Relaxed crystal structures

U2Mo3Si4 (P21/c), relaxed in r2SCAN:
{"group": "P2_1/c", "cell": {"a": 6.901, "b": 6.935, "c": 6.729, "beta": 109.41}, "sites": [["U", "4e", 0.3116, 0.1659, 0.4412], ["Mo", "2a", 0, 0, 0], ["Mo", "4e", 0.2569, 0.6648, 0.2464], ["Si", "4e", 0.0036, 0.6332, 0.8689], ["Si", "4e", 0.4079, 0.5435, 0.6265]]}

Np2Mo3Si4 (P21/c), relaxed in r2SCAN:
{"group": "P2_1/c", "cell": {"a": 6.901, "b": 6.919, "c": 6.794, "beta": 109.46}, "sites": [["Np", "4e", 0.314, 0.1638, 0.4404], ["Mo", "2a", 0, 0, 0], ["Mo", "4e", 0.2505, 0.6671, 0.2472], ["Si", "4e", 0.0016, 0.6324, 0.8686], ["Si", "4e", 0.4082, 0.5447, 0.6242]]}

U2Mo3Si4 (P21/c), relaxed in PBEsol:
{"group": "P2_1/c", "cell": {"a": 6.803, "b": 6.819, "c": 6.692, "beta": 109.95}, "sites": [["U", "4e", 0.3166, 0.1618, 0.4446], ["Mo", "2a", 0, 0, 0], ["Mo", "4e", 0.256, 0.6637, 0.2456], ["Si", "4e", 0.0006, 0.6336, 0.8656], ["Si", "4e", 0.41, 0.5441, 0.6287]]}

U3Pt2Si4 (P-62m), relaxed in r2SCAN:
{"group": "P-62m", "cell": {"a": 7.19, "c": 3.975}, "sites": [["U", "3f", 0.6702, 0, 0], ["Pt", "2d", "1/3", "2/3", 0.5], ["Si", "3g", 0.3276, 0, 0.5], ["Si", "1b", 0, 0, 0.5]]}

U3Ir2Si4 (P-62m), relaxed in r2SCAN:
{"group": "P-62m", "cell": {"a": 7.151, "c": 3.894}, "sites": [["U", "3f", 0.6624, 0, 0], ["Ir", "2d", "1/3", "2/3", 0.5], ["Si", "3g", 0.328, 0, 0.5], ["Si", "1b", 0, 0, 0.5]]}

U3Ru2Si4 (P-62m), relaxed in r2SCAN:
{"group": "P-62m", "cell": {"a": 7.236, "c": 3.68}, "sites": [["U", "3f", 0.6581, 0, 0], ["Ru", "2d", "1/3", "2/3", 0.5], ["Si", "3g", 0.325, 0, 0.5], ["Si", "1b", 0, 0, 0.5]]}

Np3Co2Si4 (C2/m), relaxed in r2SCAN:
{"group": "C2/m", "cell": {"a": 10.893, "b": 3.989, "c": 7.789, "beta": 107.5}, "sites": [["Np", "2c", 0, 0, 0.5], ["Np", "4i", 0.6019, 0, 0.1803], ["Co", "4i", 0.2997, 0, 0.1358], ["Si", "4i", 0.885, 0, 0.1036], ["Si", "4i", 0.2779, 0, 0.4215]]}

U3Ir2Si4 (C2/m), relaxed in r2SCAN:
{"group": "C2/m", "cell": {"a": 10.987, "b": 4.101, "c": 8.037, "beta": 109.81}, "sites": [["U", "2c", 0, 0, 0.5], ["U", "4i", 0.611, 0, 0.1854], ["Ir", "4i", 0.3012, 0, 0.1432], ["Si", "4i", 0.9014, 0, 0.1088], ["Si", "4i", 0.2781, 0, 0.4315]]}

Np3Zr2Si4 (P21/c), relaxed in r2SCAN:
{"group": "P2_1/c", "cell": {"a": 7.46, "b": 7.514, "c": 7.254, "beta": 108.16}, "sites": [["Np", "4e", 0.3013, 0.1767, 0.4215], ["Np", "2a", 0, 0, 0], ["Zr", "4e", 0.2515, 0.6807, 0.2524], ["Si", "4e", -0.0025, 0.6176, 0.8812], ["Si", "4e", 0.4305, 0.5374, 0.6341]]}

Np2Zr3Si4 (P21/c), relaxed in r2SCAN:
{"group": "P2_1/c", "cell": {"a": 7.348, "b": 7.359, "c": 7.163, "beta": 108.25}, "sites": [["Np", "4e", 0.3073, 0.1716, 0.425], ["Zr", "2a", 0, 0, 0], ["Zr", "4e", 0.2495, 0.6801, 0.2505], ["Si", "4e", -0.0069, 0.6222, 0.8743], ["Si", "4e", 0.4178, 0.5333, 0.6259]]}

Pa3Pt2Si4 (P-62m), relaxed in r2SCAN:
{"group": "P-62m", "cell": {"a": 7.13, "c": 3.934}, "sites": [["Pa", "3f", 0.6756, 0, 0], ["Pt", "2d", "1/3", "2/3", 0.5], ["Si", "3g", 0.3305, 0, 0.5], ["Si", "1b", 0, 0, 0.5]]}

U3Pt2Si4 (P-62m), no spin, relaxed in r2SCAN:
{"group": "P-62m", "cell": {"a": 7.125, "c": 3.778}, "sites": [["U", "3f", 0.6789, 0, 0], ["Pt", "2d", "1/3", "2/3", 0.5], ["Si", "3g", 0.3268, 0, 0.5], ["Si", "1b", 0, 0, 0.5]]}

Np2Pt3Si4 (Cmcm), relaxed in r2SCAN:
{"group": "Cmcm", "cell": {"a": 4.239, "b": 36.23, "c": 4.231}, "sites": [["Np", "4c", 0, 0.4533, 0.25], ["Np", "4c", 0, 0.1805, 0.25], ["Pt", "4c", 0, 0.0823, 0.25], ["Pt", "4c", 0, 0.3522, 0.25], ["Pt", "4c", 0, 0.7499, 0.25], ["Si", "4c", 0, 0.0162, 0.25], ["Si", "4c", 0, 0.8848, 0.25], ["Si", "4c", 0, 0.6149, 0.25], ["Si", "4c", 0, 0.2857, 0.25]]}

Np2Pt3Si4 (Cmcm), relaxed in PBEsol:
{"group": "Cmcm", "cell": {"a": 4.136, "b": 36.193, "c": 4.144}, "sites": [["Np", "4c", 0, 0.4548, 0.25], ["Np", "4c", 0, 0.1808, 0.25], ["Pt", "4c", 0, 0.0807, 0.25], ["Pt", "4c", 0, 0.3523, 0.25], ["Pt", "4c", 0, 0.75, 0.25], ["Si", "4c", 0, 0.0157, 0.25], ["Si", "4c", 0, 0.8863, 0.25], ["Si", "4c", 0, 0.6139, 0.25], ["Si", "4c", 0, 0.287, 0.25]]}

Np2Pt3Si4 (Amm2), relaxed in r2SCAN:
{"group": "Amm2", "cell": {"a": 4.211, "b": 4.228, "c": 36.591}, "sites": [["Np", "2a", 0, 0, 0.4533], ["Np", "2b", 0.5, 0, 0.553], ["Np", "2a", 0, 0, 0.1864], ["Np", "2b", 0.5, 0, 0.8219], ["Pt", "2a", 0, 0, 0.0868], ["Si", "2b", 0.5, 0, 0.9262], ["Pt", "2a", 0, 0, 0.3584], ["Pt", "2b", 0.5, 0, 0.6523], ["Pt", "2a", 0, 0, 0.7552], ["Pt", "2b", 0.5, 0, 0.2551], ["Si", "2a", 0, 0, 0.0207], ["Pt", "2b", 0.5, 0, 0.9897], ["Si", "2a", 0, 0, 0.8893], ["Si", "2b", 0.5, 0, 0.1194], ["Si", "2a", 0, 0, 0.6192], ["Si", "2b", 0.5, 0, 0.39], ["Si", "2a", 0, 0, 0.2916], ["Si", "2b", 0.5, 0, 0.7184]]}

Np2Pt3Si4 (P21/c), relaxed in r2SCAN:
{"group": "P2_1/c", "cell": {"a": 6.242, "b": 8.134, "c": 6.532, "beta": 104.9}, "sites": [["Np", "4e", 0.2669, 0.1882, 0.4324], ["Pt", "2a", 0, 0, 0], ["Pt", "4e", 0.314, 0.6089, 0.2525], ["Si", "4e", 0.1205, 0.6622, 0.8698], ["Si", "4e", 0.3816, 0.5884, 0.6435]]}

Np2Zr3Si4 (P63/mcm), relaxed in r2SCAN:
{"group": "P6_3/mcm", "cell": {"a": 8.506, "c": 5.525}, "sites": [["Np", "4d", "1/3", "2/3", 0], ["Zr", "6g", 0.2671, 0, 0.25], ["Si", "6g", 0.6203, 0, 0.25], ["Si", "2b", 0, 0, 0]]}

Np2Zr3Si4 (P21), relaxed in r2SCAN:
{"group": "P2_1", "cell": {"a": 7.327, "b": 7.364, "c": 7.171, "beta": 107.95}, "sites": [["Np", "2a", 0.3037, 0.174, 0.1725], ["Zr", "2a", 0.7097, 0.8147, 0.34], ["Np", "2a", -0.0013, -0.0055, 0.7532], ["Zr", "2a", 0.2529, 0.6819, 0.0042], ["Zr", "2a", 0.7502, 0.317, 0.4979], ["Si", "2a", 0.9989, 0.6136, 0.6283], ["Si", "2a", 0.0147, 0.3775, 0.8657], ["Si", "2a", 0.4324, 0.5373, 0.3916], ["Si", "2a", 0.5756, 0.4722, 0.1226]]}
